Relaxed structures: BaYMn4P4

One point defect at a time was put into BaYMn4P4: P vacancy (4-fold site); Mn vacancy; Ba-on-Y antisite. The perfect cell has 40 atoms. Its lattice was held, and the atoms relaxed.

BaYMn4P4 (P4/mmm), spin-polarized, relaxed in r2SCAN:
{"group": "P4/mmm", "cell": {"a": 3.762, "c": 11.774}, "sites": [["Ba", "1a", 0, 0, 0], ["Mn", "4i", 0, 0.5, 0.2824], ["P", "2g", 0, 0, 0.3964], ["P", "2h", 0.5, 0.5, 0.1676], ["Y", "1d", 0.5, 0.5, 0.5]]}

BaYMn4P4 (P4/mmm), spin-polarized, relaxed in PBEsol:
{"group": "P4/mmm", "cell": {"a": 3.769, "c": 11.191}, "sites": [["Ba", "1a", 0, 0, 0], ["Mn", "4i", 0, 0.5, 0.2814], ["P", "2g", 0, 0, 0.3889], ["P", "2h", 0.5, 0.5, 0.1703], ["Y", "1d", 0.5, 0.5, 0.5]]}

A neutral P vacancy (4-fold site) in BaYMn4P4 (P4/mmm), 40-atom cell, spin-polarized, relaxed in r2SCAN:
{"group": "I4mm", "cell": {"a": 7.524, "c": 23.549}, "sites": [["Ba", "8c", 0.248, 0.248, 0.7491], ["Mn", "8d", 0, 0.2484, 0.1096], ["Mn", "8d", 0, 0.2496, 0.8904], ["Mn", "8d", 0, 0.2504, 0.609], ["Mn", "8d", 0, 0.252, 0.3903], ["P", "2a", 0, 0, 0.169], ["P", "2a", 0, 0, 0.6661], ["P", "2a", 0, 0, 0.8336], ["P", "4b", 0, 0.5, 0.1665], ["P", "4b", 0, 0.5, 0.3325], ["P", "8c", 0.2486, 0.2486, 0.9482], ["P", "8c", 0.2492, 0.2492, 0.0525], ["Y", "2a", 0, 0, 0.0002], ["Y", "2a", 0, 0, 0.5], ["Y", "4b", 0, 0.5, 0.0008]]}

A neutral P vacancy (4-fold site) in BaYMn4P4 (P4/mmm), 40-atom cell, spin-polarized, relaxed in PBEsol:
{"group": "I4mm", "cell": {"a": 7.538, "c": 22.382}, "sites": [["Ba", "8c", 0.2479, 0.2479, 0.7491], ["Mn", "8d", 0, 0.2469, 0.3897], ["Mn", "8d", 0, 0.2471, 0.1104], ["Mn", "8d", 0, 0.2505, 0.8902], ["Mn", "8d", 0, 0.2509, 0.6094], ["P", "2a", 0, 0, 0.1696], ["P", "2a", 0, 0, 0.6648], ["P", "2a", 0, 0, 0.8349], ["P", "4b", 0, 0.5, 0.1652], ["P", "4b", 0, 0.5, 0.3341], ["P", "8c", 0.2494, 0.2494, 0.0555], ["P", "8c", 0.2496, 0.2496, 0.9451], ["Y", "2a", 0, 0, 0.4995], ["Y", "2a", 0, 0, 0.9999], ["Y", "4b", 0, 0.5, 0.0001]]}

A neutral Mn vacancy in BaYMn4P4 (P4/mmm), 40-atom cell, spin-polarized, relaxed in r2SCAN (doubtful):
{"group": "Imm2", "cell": {"a": 7.524, "b": 7.524, "c": 23.549}, "sites": [["Ba", "4c", 0.2485, 0, 0.2501], ["Ba", "4c", 0.2488, 0.5, 0.25], ["Mn", "2a", 0, 0, 0.1093], ["Mn", "2a", 0, 0, 0.609], ["Mn", "2a", 0, 0, 0.8901], ["Mn", "2b", 0, 0.5, 0.1094], ["Mn", "2b", 0, 0.5, 0.3875], ["Mn", "2b", 0, 0.5, 0.609], ["Mn", "2b", 0, 0.5, 0.8925], ["Mn", "8e", 0.2484, 0.2558, 0.8902], ["Mn", "8e", 0.2491, 0.2497, 0.6087], ["P", "4c", 0.2478, 0, 0.4504], ["P", "4c", 0.248, 0.5, 0.5533], ["P", "4c", 0.2496, 0.5, 0.0528], ["P", "4c", 0.2496, 0, 0.9475], ["P", "4d", 0, 0.2478, 0.333], ["P", "4d", 0, 0.2501, 0.6663], ["P", "4d", 0, 0.2513, 0.1665], ["P", "4d", 0, 0.2528, 0.8329], ["Y", "4d", 0, 0.2486, 0.4996], ["Y", "4d", 0, 0.2507, 0.0013]]}

A neutral Mn vacancy in BaYMn4P4 (P4/mmm), 40-atom cell, spin-polarized, relaxed in PBEsol:
{"group": "Imm2", "cell": {"a": 7.538, "b": 7.538, "c": 22.382}, "sites": [["Ba", "4c", 0.2483, 0.5, 0.2508], ["Ba", "4c", 0.2486, 0, 0.2511], ["Mn", "2a", 0, 0, 0.1089], ["Mn", "2a", 0, 0, 0.6097], ["Mn", "2a", 0, 0, 0.8898], ["Mn", "2b", 0, 0.5, 0.1105], ["Mn", "2b", 0, 0.5, 0.3918], ["Mn", "2b", 0, 0.5, 0.6088], ["Mn", "2b", 0, 0.5, 0.8906], ["Mn", "8e", 0.2444, 0.2465, 0.8907], ["Mn", "8e", 0.2497, 0.2497, 0.1089], ["P", "4c", 0.2396, 0, 0.4392], ["P", "4c", 0.2492, 0.5, 0.5547], ["P", "4c", 0.2495, 0.5, 0.0553], ["P", "4c", 0.2497, 0.5, 0.4444], ["P", "4d", 0, 0.2453, 0.3428], ["P", "4d", 0, 0.249, 0.1659], ["P", "4d", 0, 0.2509, 0.665], ["P", "4d", 0, 0.2526, 0.8343], ["Y", "4d", 0, 0.2457, 0.4976], ["Y", "4d", 0, 0.254, 0.9995]]}

A neutral Ba-on-Y antisite in BaYMn4P4 (P4/mmm), 40-atom cell, spin-polarized, relaxed in r2SCAN:
{"group": "I4/mmm", "cell": {"a": 7.524, "c": 23.549}, "sites": [["Ba", "2b", 0, 0, 0.5], ["Ba", "8f", 0.25, 0.25, 0.25], ["Mn", "16n", 0, 0.249, 0.1141], ["Mn", "16n", 0, 0.255, 0.387], ["P", "4e", 0, 0, 0.1703], ["P", "4e", 0, 0, 0.333], ["P", "8g", 0, 0.5, 0.1701], ["P", "16m", 0.245, 0.245, 0.059], ["Y", "2a", 0, 0, 0], ["Y", "4c", 0, 0.5, 0]]}

A neutral Ba-on-Y antisite in BaYMn4P4 (P4/mmm), 40-atom cell, spin-polarized, relaxed in PBEsol:
{"group": "I4/mmm", "cell": {"a": 7.538, "c": 22.382}, "sites": [["Ba", "2b", 0, 0, 0.5], ["Ba", "8f", 0.25, 0.25, 0.25], ["Mn", "16n", 0, 0.2501, 0.1128], ["Mn", "16n", 0, 0.255, 0.3879], ["P", "4e", 0, 0, 0.1668], ["P", "4e", 0, 0, 0.3369], ["P", "8g", 0, 0.5, 0.1672], ["P", "16m", 0.2466, 0.2466, 0.0607], ["Y", "2a", 0, 0, 0], ["Y", "4c", 0, 0.5, 0]]}
